Relaxed crystal structures

Pr4Ge2Cl3 (P-3m1), relaxed in rev-vdW-DF2:
{"group": "P-3m1", "cell": {"a": 4.268, "c": 16.087}, "sites": [["Pr", "2c", 0, 0, 0.3171], ["Pr", "2d", "1/3", "2/3", 0.1117], ["Ge", "2d", "1/3", "2/3", 0.7887], ["Cl", "1a", 0, 0, 0], ["Cl", "2d", "1/3", "2/3", 0.4153]]}

Pb2La4I3 (P-3m1), relaxed in rev-vdW-DF2:
{"group": "P-3m1", "cell": {"a": 4.667, "c": 18.108}, "sites": [["Pb", "2d", "1/3", "2/3", 0.2049], ["La", "2c", 0, 0, 0.3035], ["La", "2d", "1/3", "2/3", 0.8919], ["I", "1a", 0, 0, 0], ["I", "2d", "1/3", "2/3", 0.5898]]}

Pb2La4Cl3 (P-3m1), relaxed in rev-vdW-DF2:
{"group": "P-3m1", "cell": {"a": 4.539, "c": 15.943}, "sites": [["La", "2c", 0, 0, 0.3297], ["La", "2d", "1/3", "2/3", 0.0991], ["Pb", "2d", "1/3", "2/3", 0.7865], ["Cl", "1a", 0, 0, 0], ["Cl", "2d", "1/3", "2/3", 0.4189]]}

La4Ge2I3 (P-3m1), relaxed in rev-vdW-DF2:
{"group": "P-3m1", "cell": {"a": 4.446, "c": 18.394}, "sites": [["La", "2c", 0, 0, 0.2982], ["La", "2d", "1/3", "2/3", 0.1205], ["Ge", "2d", "1/3", "2/3", 0.7941], ["I", "1a", 0, 0, 0], ["I", "2d", "1/3", "2/3", 0.4101]]}

Pb2Pr4Cl3 (P-3m1), relaxed in rev-vdW-DF2:
{"group": "P-3m1", "cell": {"a": 4.458, "c": 15.982}, "sites": [["Pr", "2c", 0, 0, 0.3267], ["Pr", "2d", "1/3", "2/3", 0.0993], ["Pb", "2d", "1/3", "2/3", 0.788], ["Cl", "1a", 0, 0, 0], ["Cl", "2d", "1/3", "2/3", 0.4182]]}

La4Ge2Cl3 (P-3m1), relaxed in rev-vdW-DF2:
{"group": "P-3m1", "cell": {"a": 4.365, "c": 15.968}, "sites": [["La", "2c", 0, 0, 0.3183], ["La", "2d", "1/3", "2/3", 0.1083], ["Ge", "2d", "1/3", "2/3", 0.7889], ["Cl", "1a", 0, 0, 0], ["Cl", "2d", "1/3", "2/3", 0.415]]}

Pr4Ge2I3 (P-3m1), relaxed in rev-vdW-DF2:
{"group": "P-3m1", "cell": {"a": 4.357, "c": 18.41}, "sites": [["Pr", "2c", 0, 0, 0.2984], ["Pr", "2d", "1/3", "2/3", 0.1238], ["Ge", "2d", "1/3", "2/3", 0.793], ["I", "1a", 0, 0, 0], ["I", "2d", "1/3", "2/3", 0.41]]}

Pb2Pr4I3 (P-3m1), relaxed in rev-vdW-DF2:
{"group": "P-3m1", "cell": {"a": 4.577, "c": 18.124}, "sites": [["Pr", "2c", 0, 0, 0.3032], ["Pr", "2d", "1/3", "2/3", 0.1107], ["Pb", "2d", "1/3", "2/3", 0.7948], ["I", "1a", 0, 0, 0], ["I", "2d", "1/3", "2/3", 0.4103]]}

Pb2La4I2Cl (P-3m1), relaxed in rev-vdW-DF2:
{"group": "P-3m1", "cell": {"a": 4.617, "c": 17.429}, "sites": [["La", "2c", 0, 0, 0.2937], ["La", "2d", "1/3", "2/3", 0.0878], ["Pb", "2d", "1/3", "2/3", 0.8098], ["Cl", "1a", 0, 0, 0], ["I", "2d", "1/3", "2/3", 0.4062]]}

Pb2La4ICl2 (P-3m1), relaxed in rev-vdW-DF2:
{"group": "P-3m1", "cell": {"a": 4.588, "c": 16.599}, "sites": [["La", "2c", 0, 0, 0.3393], ["La", "2d", "1/3", "2/3", 0.1209], ["Pb", "2d", "1/3", "2/3", 0.7715], ["I", "1a", 0, 0, 0], ["Cl", "2d", "1/3", "2/3", 0.4231]]}
